Relaxed structures from a DFT study of interstitial H near the interface of Si3N4 on the polar faces of Al0.25Ga0.75N

They can include metastable forms and reference structures, such as a clean host or a free molecule. Learned potentials proposed many of the starting structures, and made any amorphous part.

A periodic cell (Al20Ga55H22N146Si50, net moment 1 μB), relaxed in r2SCAN:
293
Lattice="11.4786 0 0 -0.4415 11.4701 0 -0.3003 -0.2072 23.7841" pbc="T T T"
H 7.27 10.317 0.014
N 10.199 1.197 0.463
N 0.043 6.633 0.532
N 9.172 4.409 0.673
N 6.987 1.981 0.768
N 3.83 2.716 0.83
N 0.748 3.521 0.834
N 6.089 5.027 0.763
N 2.126 8.899 0.832
N 10.563 9.681 0.812
N 4.303 11.08 0.773
N 1.637 0.416 0.933
N 3.102 5.805 0.933
N 8.303 7.372 0.913
N 5.243 8.042 0.902
N 7.467 10.423 0.998
Ga 8.738 2.497 1.241
Al 0.404 1.677 1.348
Ga 10.141 7.858 1.328
Al 9.25 10.968 1.306
Ga 6.537 0.281 1.421
Ga 3.358 0.894 1.436
Ga 5.688 3.187 1.396
Ga 10.949 4.873 1.398
Ga 7.836 5.573 1.442
Al 4.762 6.27 1.446
Ga 1.793 7.049 1.369
Al 0.84 10.188 1.406
Ga 2.578 4.1 1.454
Ga 6.986 8.633 1.538
Ga 3.901 9.33 1.49
N 8.789 2.517 3.246
N 9.229 10.938 3.223
N 0.36 1.755 3.263
N 10.966 4.846 3.308
N 10.105 7.843 3.287
N 0.864 10.076 3.316
N 6.528 0.208 3.366
N 3.493 0.956 3.379
N 5.662 3.322 3.351
N 2.577 4.058 3.4
N 7.825 5.548 3.363
N 4.825 6.33 3.367
N 1.739 7.113 3.365
N 6.948 8.615 3.445
N 3.898 9.321 3.414
Ga 1.685 0.446 3.914
Ga 10.098 1.244 3.933
Ga 6.999 2.015 3.929
Ga 9.203 4.287 3.948
Al 3.043 5.83 3.921
Ga 10.549 9.65 3.924
Ga 3.904 2.755 3.983
Ga 0.805 3.517 3.961
Al 6.089 5.057 3.969
Ga -0.03 6.609 3.985
Ga 8.334 7.344 3.971
Al 5.217 8.08 4.009
Al 2.139 8.857 3.99
Ga 7.458 10.436 3.963
Ga 4.346 11.145 4.028
N 3.003 5.845 5.848
N 1.699 0.462 5.887
N 10.101 1.229 5.888
N 6.99 1.959 5.901
N 3.9 2.752 5.927
N 0.779 3.544 5.919
N 9.256 4.302 5.901
N 6.11 5.044 5.857
N -0.023 6.557 5.939
N 8.337 7.361 5.909
N 5.194 8.132 5.89
N 2.17 8.852 5.893
N 10.541 9.652 5.879
N 7.425 10.458 5.917
N 4.373 11.13 5.982
Al 6.551 0.216 6.526
Ga 8.765 2.499 6.507
Ga 5.673 3.26 6.53
Ga 2.573 4.052 6.517
Al 10.987 4.802 6.516
Ga 7.878 5.558 6.492
Ga 4.779 6.322 6.512
Al 1.727 7.097 6.485
Ga 10.117 7.871 6.521
Ga 6.98 8.646 6.497
Al 3.897 9.368 6.519
Ga 0.838 10.149 6.541
Ga 9.215 10.919 6.534
Ga 3.458 0.966 6.558
Ga 0.389 1.737 6.551
N 6.54 0.22 8.432
N 10.998 4.79 8.419
N 7.83 5.554 8.436
N 1.734 7.098 8.38
N 6.95 8.629 8.448
N 3.928 9.333 8.414
N 3.43 1.007 8.527
N 0.425 1.7 8.529
N 8.761 2.504 8.454
N 5.635 3.288 8.494
N 2.619 4.01 8.484
N 4.833 6.32 8.477
N 10.111 7.904 8.471
N 0.859 10.199 8.521
N 9.218 10.918 8.491
Ga 9.204 4.31 9.019
Al 6.11 5.036 9.043
Ga -0.028 6.6 9.009
Ga 8.316 7.362 8.998
Al 5.228 8.095 9.024
Ga 10.094 1.239 9.104
Ga 6.986 2 9.088
Al 3.905 2.761 9.098
Ga 0.85 3.514 9.123
Ga 3.029 5.816 9.083
Ga 2.16 8.862 9.106
Ga 7.434 10.414 9.076
Ga 4.316 11.139 9.059
Al 1.728 0.461 9.164
Ga 10.57 9.696 9.167
N 6.134 5.011 10.943
N 8.35 7.383 10.926
N 5.22 8.093 10.918
N 3.911 2.773 11.004
N 9.201 4.316 10.954
N 2.973 5.845 11.037
N -0.005 6.636 10.953
N 7.436 10.418 11.044
N 4.267 11.056 11.008
N 1.705 0.469 11.105
N 10.077 1.305 11.054
N 7.044 1.985 11.067
N 0.828 3.497 11.132
N 2.192 8.808 11.084
N 10.576 9.748 11.216
Ga 10.978 4.856 11.503
Ga 10.113 7.901 11.5
Ga 6.473 0.17 11.591
Al 8.789 2.579 11.578
Ga 5.679 3.239 11.629
Ga 7.866 5.618 11.555
Ga 4.79 6.28 11.551
Ga 6.988 8.61 11.551
Al 3.938 9.276 11.6
Ga 3.498 0.982 11.699
Al 0.357 1.712 11.655
Al 1.687 7.075 11.666
Ga 2.609 4.061 11.777
Ga 9.142 11.034 11.752
Ga 0.959 10.131 11.855
H 0.235 1.548 13.236
H 3.837 1.173 13.311
N 6.077 -0.006 13.42
N 8.933 2.96 13.39
N 10.795 5.221 13.448
N 6.968 8.287 13.45
N 8.122 5.798 13.482
N 5.008 6.119 13.455
N 10.014 7.845 13.512
N 1.415 7.15 13.555
N 4.059 8.705 13.563
N 5.561 3.164 13.711
N 2.943 4.286 13.656
N 8.985 0.036 13.842
H 10.216 8.799 13.83
N 1.569 9.819 13.832
H -0.018 4.539 13.87
Si 9.154 4.567 13.938
H 4.271 9.643 13.946
H 6.532 3.389 13.952
Si 8.325 7.402 14.032
Si 5.472 7.628 14.047
Si 4.549 4.662 14.205
Si -0.138 6.774 14.152
H 0.429 2.658 14.277
Si 2.4 8.354 14.331
Si 5.52 1.338 14.407
H 9.291 11.025 14.381
Si 6.925 11.22 14.505
Si 8.795 1.742 14.581
N 0.536 3.402 14.985
N 7.201 1.418 15.137
Si 2.166 3.895 15.114
Si 0.908 10.608 15.121
N 1.503 0.81 15.378
N 10.67 10.62 15.524
N 9.204 4.33 15.604
N 3.358 2.732 15.701
N 8.473 7.889 15.706
N 4.621 0.444 15.772
N 10.075 1.838 15.772
N 5.692 7.658 15.759
N 6.569 10.189 15.793
N 4.7 4.834 15.939
N -0.383 6.791 15.875
Si 10.613 3.453 16.029
N 2.808 8.042 16.015
Si -0.127 0.797 16.128
Si 3.003 1.175 16.151
H 9.045 5.114 16.223
N 1.941 5.252 16.243
Si 7.025 8.61 16.302
Si 4.53 3.341 16.833
Si 9.802 7.586 16.765
Si 4.372 7.925 16.759
N 1.289 10.028 16.762
Si 5.248 10.869 16.785
H 6.4 2.053 16.908
Si 0.5 5.737 17.025
Si 3.439 5.393 17.051
Si -0.363 10.194 17.16
N 4.243 9.568 17.399
N 11.069 4.205 17.469
Si 2.509 9.162 17.466
N 5.682 2.357 17.574
H 6.809 6.043 17.685
N -0.164 0.309 17.85
N 2.571 1.357 17.793
N 10.3 8.913 17.797
N 9.392 6.428 17.939
N 6.845 0.123 18.032
N 3.483 4.003 18.046
N 4.053 6.696 17.954
N 7.086 8.768 18.01
H 2.021 0.62 18.206
N 0.601 6.743 18.445
H 8.739 2.135 18.495
Si 7.919 5.987 18.65
Si 7.364 10.363 18.739
Si 2.662 2.736 18.795
Si 10.054 3.88 18.913
Si 5.906 1.279 19.009
N 9.635 2.201 18.972
N 8.349 4.424 19.193
Si 10.562 6.507 19.231
N 2.1 8.844 19.194
Si 10.354 0.682 19.278
N 8.972 10.668 19.359
Si 10.102 9.295 19.505
Si 6.496 8.125 19.577
Si 4.271 6.274 19.679
N 4.969 -0.063 19.806
N 1.288 3.028 19.82
Si 1.601 7.264 19.802
N 10.923 4.973 19.931
N 3.806 2.303 19.975
N 5.42 4.901 20.011
N 2.56 5.856 20.128
N 7.494 6.859 20.099
N 4.888 7.922 20.125
N 6.393 2.477 20.227
N 9.893 7.767 20.169
N 6.632 9.754 20.173
Si 7.106 4.042 20.296
N 2.134 0.318 20.361
Si 1.712 10.063 20.44
Si 1.12 4.65 20.474
N -0.035 9.888 20.453
Si 3.767 0.742 20.65
Si 4.888 3.371 20.611
Si 4.774 9.739 20.659
Si 1.12 1.595 20.908
N 10.981 0.934 20.988
H -0.394 10.705 20.965
Si 8.69 7.37 21.326
N 0.7 7.366 21.41
H 0.161 8.231 21.373
N 3.131 9.877 21.529
Si 7.255 10.097 21.773
N 8.361 0.284 22.008
N 7.344 4.321 22.03
N 0.769 4.828 22.182
N 9.543 6.028 22.211
N 8.202 8.748 22.167
N 4.066 0.943 22.326
N 4.502 3.649 22.264
N 5.524 10.149 22.258
H 7.56 0.829 22.352
Si 9.804 1.252 22.378
N 1.663 2.297 22.39
N 10.104 3.035 22.37
H 5.469 6.138 22.386
Si -0.165 6.242 22.506
Si 8.954 4.402 22.687
Si 5.761 4.75 22.798
Si 4.044 10.83 22.813
Si 3.418 2.414 22.897
Si 0.364 3.348 22.897
H 1.902 8.672 23.595
H 10.214 9.452 23.571
H 7.944 7.322 23.686
H 4.971 7.892 23.665

A periodic cell (Al20Ga55H22N146Si50, charge -1), relaxed in r2SCAN:
293
Lattice="11.4786 0 0 -0.4415 11.4701 0 -0.3003 -0.2072 23.7841" pbc="T T T"
H 7.24 10.333 0.015
N 10.191 1.193 0.471
N 0.039 6.623 0.535
N 9.169 4.4 0.676
N 6.983 1.977 0.767
N 3.826 2.711 0.826
N 0.744 3.514 0.833
N 6.086 5.023 0.757
N 2.118 8.896 0.827
N 10.555 9.677 0.808
N 4.298 11.076 0.776
N 1.628 0.414 0.928
N 3.097 5.804 0.921
N 8.298 7.367 0.91
N 5.238 8.04 0.895
N 7.459 10.422 0.996
Ga 8.732 2.494 1.241
Ga 10.134 7.854 1.325
Al 9.241 10.964 1.305
Ga 6.528 0.28 1.424
Ga 3.35 0.892 1.431
Al 0.398 1.673 1.352
Ga 5.683 3.186 1.39
Ga 2.575 4.098 1.445
Ga 10.946 4.867 1.395
Ga 7.83 5.569 1.439
Al 4.757 6.267 1.437
Ga 1.788 7.046 1.366
Al 0.832 10.186 1.402
Ga 6.98 8.631 1.533
Ga 3.895 9.327 1.487
N 8.781 2.52 3.24
N 9.218 10.941 3.218
N 0.349 1.758 3.26
N 5.655 3.328 3.341
N 10.956 4.851 3.302
N 10.096 7.845 3.28
N 0.852 10.078 3.308
N 6.519 0.213 3.362
N 3.482 0.96 3.369
N 2.569 4.063 3.387
N 7.817 5.552 3.358
N 4.816 6.334 3.356
N 1.728 7.114 3.356
N 6.94 8.618 3.437
N 3.889 9.324 3.406
Ga 1.677 0.449 3.915
Ga 10.086 1.246 3.934
Ga 6.988 2.022 3.93
Ga 9.194 4.291 3.948
Al 3.034 5.833 3.921
Ga 10.538 9.654 3.922
Ga 3.895 2.76 3.98
Ga 0.799 3.524 3.957
Al 6.078 5.063 3.968
Ga -0.04 6.614 3.987
Ga 8.324 7.349 3.971
Al 5.208 8.085 4.005
Al 2.13 8.859 3.985
Ga 7.446 10.44 3.965
Ga 4.334 11.15 4.027
N 6.097 5.058 5.848
N 2.988 5.855 5.837
N 1.683 0.471 5.875
N 10.08 1.24 5.878
N 6.976 1.973 5.887
N 3.888 2.764 5.911
N 0.766 3.561 5.901
N 9.244 4.311 5.892
N -0.04 6.571 5.935
N 8.328 7.375 5.903
N 5.183 8.146 5.877
N 2.157 8.859 5.878
N 10.523 9.662 5.867
N 7.412 10.469 5.91
N 4.36 11.143 5.967
Al 6.535 0.231 6.529
Ga 0.371 1.754 6.54
Ga 8.745 2.51 6.516
Ga 5.657 3.272 6.539
Ga 2.563 4.059 6.524
Al 10.974 4.812 6.52
Ga 7.864 5.571 6.491
Ga 4.762 6.339 6.512
Al 1.715 7.107 6.49
Ga 10.104 7.887 6.533
Ga 6.964 8.659 6.503
Al 3.883 9.382 6.518
Ga 0.824 10.152 6.534
Ga 9.201 10.93 6.539
Ga 3.445 0.98 6.563
N 6.528 0.246 8.417
N 10.981 4.808 8.415
N 7.823 5.579 8.42
N 1.717 7.11 8.376
N 6.934 8.649 8.443
N 3.907 9.351 8.396
N 3.407 1.024 8.502
N 0.397 1.728 8.487
N 8.737 2.523 8.451
N 5.623 3.309 8.482
N 2.604 4.019 8.472
N 4.811 6.35 8.457
N 10.097 7.928 8.477
N 0.837 10.194 8.489
N 9.203 10.934 8.485
Ga 9.185 4.326 9.026
Al 6.089 5.067 9.036
Ga -0.041 6.616 9.018
Ga 8.298 7.383 9.01
Al 5.204 8.125 9.033
Al 1.696 0.472 9.139
Ga 10.08 1.262 9.102
Ga 6.954 2.019 9.123
Al 3.893 2.767 9.142
Ga 0.842 3.524 9.129
Ga 3.016 5.821 9.093
Ga 2.151 8.879 9.109
Ga 7.407 10.443 9.082
Ga 4.293 11.169 9.088
Ga 10.558 9.725 9.183
N 6.125 5.099 10.897
N 8.337 7.413 10.933
N 5.203 8.138 10.918
N 1.547 0.441 10.984
N 10.033 1.328 11.038
N 3.913 2.821 11.002
N 9.18 4.335 10.956
N 2.955 5.863 11.027
N -0.022 6.653 10.956
N 7.425 10.444 11.031
N 4.273 11.069 10.982
N 7.008 2.009 11.09
N 0.809 3.505 11.126
N 2.174 8.828 11.082
N 10.537 9.75 11.222
Ga 10.969 4.86 11.501
Ga 7.837 5.643 11.547
Ga 10.097 7.909 11.519
Ga 6.416 0.186 11.62
Al 0.336 1.703 11.635
Al 8.749 2.593 11.581
Ga 4.771 6.331 11.555
Ga 6.968 8.646 11.557
Al 3.926 9.343 11.605
Ga 5.647 3.32 11.682
Al 1.684 7.086 11.666
Ga 9.117 11.058 11.72
Ga 2.632 4.045 11.789
Ga 0.958 10.18 11.831
Ga 3.342 0.977 12.028
H 0.173 1.485 13.216
N 8.965 2.944 13.39
N 10.802 5.214 13.447
N 5.699 11.195 13.445
N 5.744 3.696 13.546
N 8.133 5.804 13.475
N 4.864 6.333 13.458
N 10.02 7.844 13.529
N 6.996 8.343 13.471
N 1.426 7.131 13.556
N 4.025 8.83 13.584
H 6.657 4.096 13.732
N 2.967 4.329 13.663
N 9.06 -0.028 13.787
H 4.549 1.763 13.759
N 1.471 9.768 13.84
H -0.007 4.527 13.858
Si 9.162 4.556 13.929
H 10.238 8.791 13.855
H 4.187 9.792 13.924
Si 8.325 7.402 14.04
Si 5.443 7.77 14.051
Si 4.587 4.798 14.153
Si -0.124 6.763 14.153
H 0.45 2.625 14.271
Si 2.393 8.358 14.325
H 9.389 11.008 14.335
Si 5.545 1.017 14.486
Si 8.796 1.699 14.545
Si 7.02 11.065 14.488
N 0.56 3.374 14.974
N 7.23 1.289 15.089
Si 2.207 3.864 15.095
Si 0.893 10.587 15.138
N 1.5 0.782 15.418
N 9.223 4.324 15.595
N 10.66 10.599 15.56
N 3.367 2.687 15.71
N 8.484 7.843 15.727
N 10.071 1.812 15.764
N 5.694 7.663 15.766
N 4.622 0.281 15.866
N 4.685 4.849 15.927
N -0.367 6.769 15.884
N 6.647 10.146 15.867
Si 10.625 3.426 16.003
N 2.817 8.041 16.019
Si -0.129 0.78 16.146
Si 3.025 1.13 16.165
H 9.078 5.108 16.215
N 1.945 5.213 16.258
Si 7.046 8.557 16.343
Si 4.56 3.326 16.776
Si 9.822 7.559 16.774
Si 4.374 7.881 16.772
N 1.295 10.006 16.787
Si 5.271 10.777 16.848
H 6.405 1.989 16.877
Si 0.51 5.702 17.025
Si 3.445 5.355 17.053
Si -0.355 10.176 17.184
N 5.702 2.323 17.544
N 11.066 4.169 17.464
Si 2.523 9.133 17.475
N 4.273 9.486 17.484
H 6.811 6.027 17.7
N 2.591 1.315 17.811
N 10.311 8.887 17.817
N -0.164 0.29 17.878
N 3.525 3.964 18.042
N 9.4 6.405 17.95
N 4.044 6.661 17.968
N 6.862 0.082 18.066
N 7.109 8.716 18.052
H 2.018 0.59 18.214
H 8.753 2.1 18.47
N 0.606 6.708 18.455
Si 7.927 5.967 18.657
Si 2.681 2.71 18.78
Si 7.38 10.322 18.763
Si 10.055 3.85 18.903
Si 5.916 1.259 18.996
N 9.625 2.172 18.991
N 8.351 4.401 19.192
Si 10.568 6.475 19.238
N 2.096 8.816 19.213
Si 10.351 0.656 19.293
N 8.98 10.634 19.391
Si 10.114 9.265 19.521
Si 6.498 8.087 19.605
Si 4.269 6.246 19.681
N 4.973 -0.082 19.815
N 1.298 3.002 19.814
Si 1.605 7.236 19.807
N 10.922 4.938 19.934
N 3.798 2.286 19.992
N 5.427 4.882 20.023
N 2.56 5.824 20.139
N 7.501 6.823 20.122
N 6.391 2.458 20.22
N 9.903 7.736 20.183
N 4.891 7.886 20.153
N 6.632 9.72 20.194
Si 7.106 4.021 20.291
N 2.136 0.291 20.378
Si 1.123 4.622 20.468
N -0.031 9.861 20.483
Si 1.716 10.036 20.453
Si 4.89 3.35 20.607
Si 3.769 0.724 20.651
Si 4.778 9.716 20.665
Si 1.126 1.577 20.905
N 10.984 0.917 21.004
H -0.389 10.682 20.987
Si 8.697 7.343 21.334
N 0.707 7.342 21.425
H 0.173 8.211 21.386
N 3.137 9.854 21.544
Si 7.259 10.069 21.786
N 8.365 0.26 22.02
N 7.346 4.297 22.031
N 0.769 4.807 22.182
N 9.547 6.004 22.22
N 8.21 8.721 22.182
N 4.068 0.928 22.33
N 4.507 3.633 22.264
N 5.528 10.131 22.273
H 7.562 0.803 22.36
Si 9.803 1.24 22.379
N 1.663 2.281 22.391
N 10.101 3.018 22.377
H 5.477 6.128 22.381
Si -0.162 6.221 22.506
Si 8.953 4.384 22.688
Si 5.763 4.738 22.788
Si 4.047 10.817 22.815
Si 3.419 2.401 22.891
Si 0.364 3.331 22.895
H 1.896 8.668 23.589
H 10.201 9.444 23.568
H 7.94 7.325 23.684
H 4.967 7.895 23.658

A periodic cell (Al20Ga55H22N146Si50, charge -1), relaxed in r2SCAN:
293
Lattice="11.4786 0 0 -0.4415 11.4701 0 -0.3003 -0.2072 23.7841" pbc="T T T"
H 7.263 10.328 0.011
N 10.194 1.198 0.47
N 0.039 6.627 0.536
N 9.171 4.405 0.674
N 6.987 1.98 0.776
N 3.828 2.715 0.826
N 0.746 3.518 0.832
N 6.087 5.026 0.758
N 2.122 8.898 0.828
N 10.559 9.68 0.809
N 4.303 11.079 0.772
N 1.633 0.416 0.938
N 3.098 5.806 0.935
N 8.3 7.37 0.908
N 5.24 8.042 0.897
N 7.464 10.424 0.996
Ga 8.74 2.495 1.232
Al 0.4 1.677 1.346
Ga 10.136 7.856 1.32
Al 9.246 10.968 1.302
Ga 6.533 0.279 1.417
Ga 3.357 0.894 1.427
Ga 5.684 3.189 1.387
Ga 2.575 4.097 1.444
Ga 10.948 4.871 1.39
Ga 7.832 5.571 1.434
Al 4.761 6.269 1.437
Ga 1.787 7.048 1.363
Al 0.836 10.187 1.401
Ga 6.984 8.633 1.529
Ga 3.898 9.331 1.484
N 8.786 2.517 3.243
N 9.223 10.939 3.22
N 0.354 1.757 3.261
N 5.659 3.324 3.346
N 10.96 4.848 3.301
N 10.098 7.844 3.28
N 0.857 10.077 3.311
N 6.524 0.209 3.363
N 3.487 0.957 3.373
N 2.572 4.059 3.392
N 7.821 5.55 3.357
N 4.821 6.331 3.359
N 1.732 7.114 3.36
N 6.944 8.616 3.437
N 3.893 9.322 3.408
Ga 1.681 0.447 3.91
Ga 10.093 1.244 3.932
Ga 6.993 2.016 3.925
Ga 9.197 4.289 3.943
Al 3.039 5.832 3.915
Ga 10.543 9.651 3.921
Ga 3.899 2.757 3.978
Ga 0.801 3.521 3.957
Al 6.083 5.06 3.965
Ga -0.037 6.612 3.982
Ga 8.328 7.345 3.967
Al 5.213 8.08 4.004
Al 2.133 8.858 3.987
Ga 7.452 10.436 3.962
Ga 4.341 11.146 4.024
N 6.102 5.049 5.849
N 2.996 5.849 5.838
N 1.69 0.466 5.88
N 10.091 1.232 5.882
N 6.982 1.962 5.893
N 3.892 2.757 5.918
N 0.771 3.551 5.908
N 9.247 4.305 5.89
N -0.036 6.564 5.929
N 8.331 7.365 5.902
N 5.188 8.134 5.88
N 2.16 8.857 5.885
N 10.532 9.656 5.869
N 7.418 10.459 5.912
N 4.366 11.134 5.971
Al 6.543 0.217 6.528
Ga 0.38 1.745 6.548
Ga 8.757 2.504 6.508
Ga 5.665 3.265 6.53
Ga 2.566 4.057 6.519
Al 10.978 4.808 6.515
Ga 7.869 5.564 6.494
Ga 4.77 6.327 6.517
Al 1.717 7.1 6.484
Ga 10.108 7.88 6.528
Ga 6.971 8.647 6.503
Al 3.891 9.37 6.516
Ga 0.828 10.151 6.545
Ga 9.207 10.92 6.537
Ga 3.452 0.97 6.555
N 6.532 0.22 8.428
N 8.752 2.509 8.445
N 10.985 4.799 8.406
N 7.822 5.562 8.425
N 1.721 7.101 8.367
N 6.938 8.63 8.443
N 3.921 9.337 8.398
N 3.425 1.012 8.51
N 0.411 1.712 8.511
N 5.628 3.293 8.483
N 2.608 4.014 8.475
N 4.823 6.326 8.471
N 10.101 7.92 8.464
N 0.845 10.204 8.51
N 9.209 10.92 8.483
Ga 9.194 4.319 9.028
Ga -0.044 6.612 9.024
Ga 8.311 7.368 9.021
Al 5.212 8.103 9.042
Ga 10.083 1.241 9.104
Ga 6.975 2.003 9.091
Al 3.896 2.765 9.103
Ga 0.836 3.528 9.128
Al 6.102 5.043 9.052
Ga 3.015 5.824 9.092
Ga 2.156 8.863 9.107
Ga 7.425 10.411 9.084
Ga 4.302 11.136 9.071
Al 1.718 0.473 9.154
Ga 10.56 9.703 9.192
N 9.187 4.318 10.947
N 6.124 5.012 10.94
N -0.026 6.651 10.939
N 8.338 7.39 10.925
N 5.195 8.104 10.924
N 10.064 1.301 11.043
N 3.902 2.777 10.998
N 2.958 5.851 11.033
N 2.178 8.811 11.047
N 7.431 10.412 11.039
N 4.253 11.054 11.006
N 1.695 0.5 11.061
N 7.033 1.984 11.055
N 0.81 3.512 11.119
N 10.566 9.77 11.199
Ga 10.959 4.88 11.528
Ga 6.461 0.164 11.583
Al 0.35 1.723 11.641
Al 8.78 2.582 11.574
Ga 5.668 3.239 11.637
Ga 7.855 5.628 11.589
Ga 4.775 6.286 11.565
Ga 10.1 7.917 11.608
Ga 6.969 8.6 11.577
Ga 3.48 0.976 11.716
Al 1.664 7.093 11.675
Al 3.901 9.275 11.671
Ga 2.598 4.069 11.78
Ga 0.98 10.165 11.846
Ga 9.133 11.027 11.758
H 0.225 1.525 13.213
H 3.839 1.184 13.295
N 6.096 -0.02 13.407
N 8.932 2.934 13.379
N 10.779 5.196 13.451
N 8.066 5.758 13.504
N 5.007 6.106 13.454
N 1.347 7.177 13.515
N 9.965 7.817 13.495
N 6.959 8.274 13.458
N 4.03 8.685 13.579
N 1.739 10.046 13.641
N 5.573 3.146 13.713
N 2.945 4.268 13.653
N 9.019 -0.021 13.798
H 6.542 3.389 13.949
H -0.025 4.535 13.872
Si 9.14 4.552 13.937
Si 8.373 7.408 14.012
H 4.217 9.613 13.985
Si -0.235 6.847 14.119
Si 5.443 7.633 14.05
Si 4.55 4.654 14.203
H 0.443 2.634 14.29
H 9.313 10.949 14.35
Si 5.558 1.314 14.414
Si 2.18 8.43 14.388
Si 6.948 11.171 14.48
Si 8.824 1.708 14.559
N 0.545 3.374 14.999
N 7.238 1.372 15.124
Si 2.168 3.878 15.116
Si 0.906 10.464 15.067
H 0.794 8.763 15.196
N 1.507 0.742 15.334
N 10.681 10.585 15.55
N 9.193 4.287 15.604
N 10.094 1.803 15.747
N 3.35 2.701 15.698
N 8.461 7.847 15.721
N 4.645 0.436 15.765
N 5.683 7.643 15.764
N 6.59 10.168 15.791
N 4.696 4.807 15.937
N -0.42 6.727 15.87
Si 10.611 3.422 16.024
N 2.811 8.065 16.047
Si -0.09 0.762 16.086
Si 2.98 1.13 16.124
H 9.05 5.086 16.207
N 1.947 5.236 16.245
Si 7.03 8.576 16.295
Si 9.812 7.58 16.749
Si 4.515 3.311 16.825
Si 4.369 7.926 16.761
Si 5.264 10.852 16.774
H 6.404 2.042 16.907
N 1.371 10.171 16.874
Si 3.444 5.382 17.048
Si 0.49 5.723 17.001
Si -0.307 10.203 17.177
N 4.277 9.564 17.43
N 11.063 4.178 17.47
Si 2.53 9.183 17.482
N 5.687 2.347 17.574
H 6.804 6.043 17.697
N -0.172 0.319 17.848
N 2.579 1.353 17.782
N 10.354 8.899 17.799
N 9.395 6.433 17.948
N 6.864 0.113 18.033
N 3.488 3.99 18.049
N 4.066 6.679 17.957
N 7.094 8.753 18.012
H 2.066 0.592 18.198
N 0.61 6.714 18.447
H 8.735 2.125 18.494
Si 7.926 5.987 18.647
Si 7.377 10.346 18.733
Si 2.656 2.724 18.782
Si 10.052 3.869 18.905
Si 5.924 1.264 18.999
N 9.618 2.193 18.995
N 8.345 4.42 19.192
Si 10.566 6.499 19.224
N 2.122 8.823 19.221
Si 10.354 0.672 19.256
N 8.981 10.65 19.366
Si 10.123 9.282 19.491
Si 6.499 8.116 19.57
Si 4.271 6.267 19.672
N 4.979 -0.064 19.815
N 1.281 3.015 19.819
Si 1.608 7.248 19.794
N 10.916 4.962 19.936
N 3.783 2.304 19.992
N 5.423 4.895 20.023
N 2.564 5.84 20.138
N 7.497 6.853 20.106
N 4.895 7.912 20.134
N 6.387 2.469 20.225
N 9.904 7.76 20.175
N 6.637 9.745 20.173
Si 7.1 4.037 20.286
N 2.141 0.304 20.371
Si 1.719 10.046 20.443
Si 1.116 4.641 20.463
N -0.026 9.876 20.464
Si 3.77 0.74 20.647
Si 4.884 3.363 20.604
Si 4.782 9.729 20.656
Si 1.121 1.584 20.901
N 10.982 0.926 20.994
H -0.388 10.695 20.969
Si 8.694 7.368 21.319
N 0.706 7.355 21.422
H 0.168 8.222 21.376
N 3.142 9.869 21.543
Si 7.262 10.085 21.767
N 8.366 0.275 22.012
N 7.344 4.311 22.03
N 0.769 4.819 22.182
N 9.542 6.022 22.218
N 8.207 8.738 22.18
H 7.561 0.82 22.344
N 4.071 0.939 22.33
N 4.504 3.643 22.265
N 5.535 10.144 22.264
Si 9.806 1.25 22.358
N 1.661 2.286 22.392
N 10.102 3.029 22.376
H 5.471 6.139 22.388
Si -0.166 6.233 22.495
Si 8.953 4.399 22.681
Si 5.761 4.747 22.785
Si 4.052 10.825 22.805
Si 3.417 2.409 22.888
Si 0.365 3.341 22.89
H 1.898 8.671 23.59
H 10.204 9.449 23.568
H 7.944 7.327 23.681
H 4.969 7.896 23.66
